Relaxed structures: Fm-3m Cu(100) on P4/nmm SnO(001)

9 cells of Cu(100) on 4 of SnO(001), with [01-1] along [100]; the film is strained by +0.3% and +0.3% in the plane and −0.4% along its normal. The learned potential PET-MAD placed the film on the substrate, for up to three pairs of terminations. DFT then relaxed up to 6 Å on each side of the interface, with the rest of the substrate held and the rest of the film rigid, and the same atoms of each slab alone.

The interface (Cu63O40Sn40), relaxed in r2SCAN+rVV10:
143
Lattice="7.5945 0 0 0 7.5945 0 0 0 48" pbc="T T F"
Sn 3.792 1.901 6.804
Sn 7.59 1.901 6.804
Sn 3.792 5.698 6.804
Sn 7.59 5.698 6.804
O 3.792 0.004 7.966
O 7.589 0.004 7.966
O 1.893 1.902 7.966
O 5.69 1.902 7.966
O 3.792 3.801 7.966
O 7.589 3.801 7.966
O 1.893 5.699 7.966
O 5.69 5.699 7.966
Sn 1.894 0.003 9.118
Sn 5.692 0.003 9.118
Sn 1.894 3.801 9.118
Sn 5.692 3.801 9.118
Sn 0 1.899 11.71
Sn 3.797 1.899 11.71
Sn 0 5.696 11.71
Sn 3.797 5.696 11.71
O 0 0 12.861
O 3.797 0 12.861
O 1.899 1.899 12.861
O 5.696 1.899 12.861
O 0 3.797 12.861
O 3.797 3.797 12.861
O 1.899 5.696 12.861
O 5.696 5.696 12.861
Sn 1.899 0 14.013
Sn 5.696 0 14.013
Sn 1.899 3.797 14.013
Sn 5.696 3.797 14.013
Sn 0 1.899 16.48
Sn 3.797 1.899 16.48
Sn 0 5.696 16.48
Sn 3.797 5.696 16.48
O 0 0 17.632
O 3.797 0 17.632
O 1.899 1.899 17.632
O 5.696 1.899 17.632
O 0 3.797 17.632
O 3.797 3.797 17.632
O 1.899 5.696 17.632
O 5.696 5.696 17.632
Sn 1.899 0 18.784
Sn 5.696 0 18.784
Sn 1.899 3.797 18.784
Sn 5.696 3.797 18.784
Sn 0 1.899 21.251
Sn 3.797 1.899 21.251
Sn 0 5.696 21.251
Sn 3.797 5.696 21.251
O 0 0 22.403
O 3.797 0 22.403
O 1.899 1.899 22.403
O 5.696 1.899 22.403
O 0 3.797 22.403
O 3.797 3.797 22.403
O 1.899 5.696 22.403
O 5.696 5.696 22.403
Sn 1.899 0 23.554
Sn 5.696 0 23.554
Sn 1.899 3.797 23.554
Sn 5.696 3.797 23.554
Sn 3.833 1.93 26.074
Sn 7.566 1.931 26.075
Sn 3.833 5.664 26.073
Sn 7.566 5.664 26.075
O 3.818 0 27.167
O 7.581 0 27.168
O 1.902 1.916 27.167
O 1.903 5.679 27.167
O 5.699 1.912 27.268
O 3.815 3.798 27.267
O 7.585 3.797 27.27
O 5.699 5.682 27.271
Sn 1.903 0 28.275
Sn 5.7 0 28.36
Sn 1.904 3.798 28.359
Sn 5.701 3.797 28.506
Cu 1.917 0.009 30.719
Cu 4.47 0.009 30.683
Cu 6.96 0.009 30.68
Cu 1.917 2.561 30.682
Cu 4.46 2.551 30.715
Cu 6.969 2.551 30.715
Cu 1.918 5.051 30.68
Cu 4.46 5.061 30.716
Cu 6.97 5.061 30.716
Cu 0.649 1.278 32.425
Cu 3.187 1.278 32.424
Cu 0.649 6.335 32.426
Cu 3.187 6.334 32.425
Cu 5.715 1.276 32.487
Cu 0.651 3.806 32.488
Cu 3.185 3.806 32.487
Cu 5.715 3.806 32.534
Cu 5.715 6.336 32.488
Cu 1.918 0.009 34.223
Cu 4.431 0.009 34.232
Cu 6.999 0.009 34.232
Cu 1.918 2.522 34.232
Cu 1.918 5.091 34.232
Cu 4.437 2.528 34.25
Cu 6.993 2.528 34.251
Cu 4.437 5.084 34.251
Cu 6.993 5.084 34.251
Cu 0.652 1.275 36.017
Cu 3.184 1.275 36.017
Cu 5.715 1.275 36.017
Cu 0.652 3.806 36.017
Cu 3.184 3.806 36.017
Cu 5.715 3.806 36.017
Cu 0.652 6.338 36.017
Cu 3.184 6.338 36.017
Cu 5.715 6.338 36.017
Cu 1.919 0.01 37.763
Cu 4.45 0.01 37.763
Cu 6.981 0.01 37.763
Cu 1.919 2.542 37.763
Cu 4.45 2.542 37.763
Cu 6.981 2.542 37.763
Cu 1.919 5.073 37.763
Cu 4.45 5.073 37.763
Cu 6.981 5.073 37.763
Cu 0.651 1.274 39.535
Cu 3.183 1.274 39.535
Cu 5.715 1.274 39.535
Cu 0.651 3.805 39.535
Cu 3.183 3.805 39.535
Cu 5.715 3.805 39.535
Cu 0.651 6.337 39.535
Cu 3.183 6.337 39.535
Cu 5.715 6.337 39.535
Cu 1.918 0.008 41.245
Cu 4.45 0.008 41.245
Cu 6.981 0.008 41.245
Cu 1.918 2.539 41.245
Cu 4.45 2.539 41.245
Cu 6.981 2.539 41.245
Cu 1.918 5.071 41.245
Cu 4.45 5.071 41.245
Cu 6.981 5.071 41.245

The strained slab of Fm-3m Cu(100) alone (Cu63), relaxed in r2SCAN+rVV10:
63
Lattice="7.5945 0 0 0 7.5945 0 0 0 24" pbc="T T F"
Cu 1.92 0.011 6.715
Cu 4.452 0.012 6.715
Cu 6.983 0.012 6.715
Cu 1.92 2.543 6.715
Cu 4.451 2.543 6.715
Cu 6.983 2.543 6.715
Cu 1.92 5.074 6.715
Cu 4.451 5.075 6.715
Cu 6.983 5.075 6.715
Cu 0.654 1.277 8.435
Cu 3.186 1.277 8.435
Cu 5.717 1.278 8.435
Cu 0.654 3.809 8.435
Cu 3.186 3.809 8.435
Cu 5.717 3.809 8.435
Cu 0.654 6.34 8.435
Cu 3.186 6.34 8.435
Cu 5.717 6.34 8.435
Cu 1.92 0.012 10.211
Cu 4.451 0.012 10.211
Cu 6.983 0.012 10.211
Cu 1.92 2.543 10.211
Cu 4.451 2.543 10.211
Cu 6.983 2.543 10.211
Cu 1.92 5.074 10.211
Cu 4.451 5.075 10.211
Cu 6.983 5.075 10.211
Cu 0.654 1.277 12.001
Cu 3.186 1.277 12.001
Cu 5.717 1.277 12.001
Cu 0.654 3.809 12.001
Cu 3.186 3.809 12.001
Cu 5.717 3.809 12.001
Cu 0.654 6.34 12.001
Cu 3.186 6.34 12.001
Cu 5.717 6.34 12.001
Cu 1.921 0.013 13.747
Cu 4.452 0.013 13.747
Cu 6.984 0.013 13.747
Cu 1.921 2.544 13.747
Cu 4.452 2.544 13.747
Cu 6.984 2.544 13.747
Cu 1.921 5.075 13.747
Cu 4.452 5.075 13.747
Cu 6.984 5.075 13.747
Cu 0.653 1.276 15.518
Cu 3.185 1.276 15.518
Cu 5.716 1.276 15.518
Cu 0.653 3.808 15.518
Cu 3.185 3.808 15.518
Cu 5.716 3.808 15.518
Cu 0.653 6.339 15.518
Cu 3.185 6.339 15.518
Cu 5.716 6.339 15.518
Cu 1.92 0.01 17.229
Cu 4.452 0.01 17.229
Cu 6.983 0.01 17.229
Cu 1.92 2.542 17.229
Cu 4.452 2.542 17.229
Cu 6.983 2.542 17.229
Cu 1.92 5.073 17.229
Cu 4.452 5.073 17.229
Cu 6.983 5.073 17.229
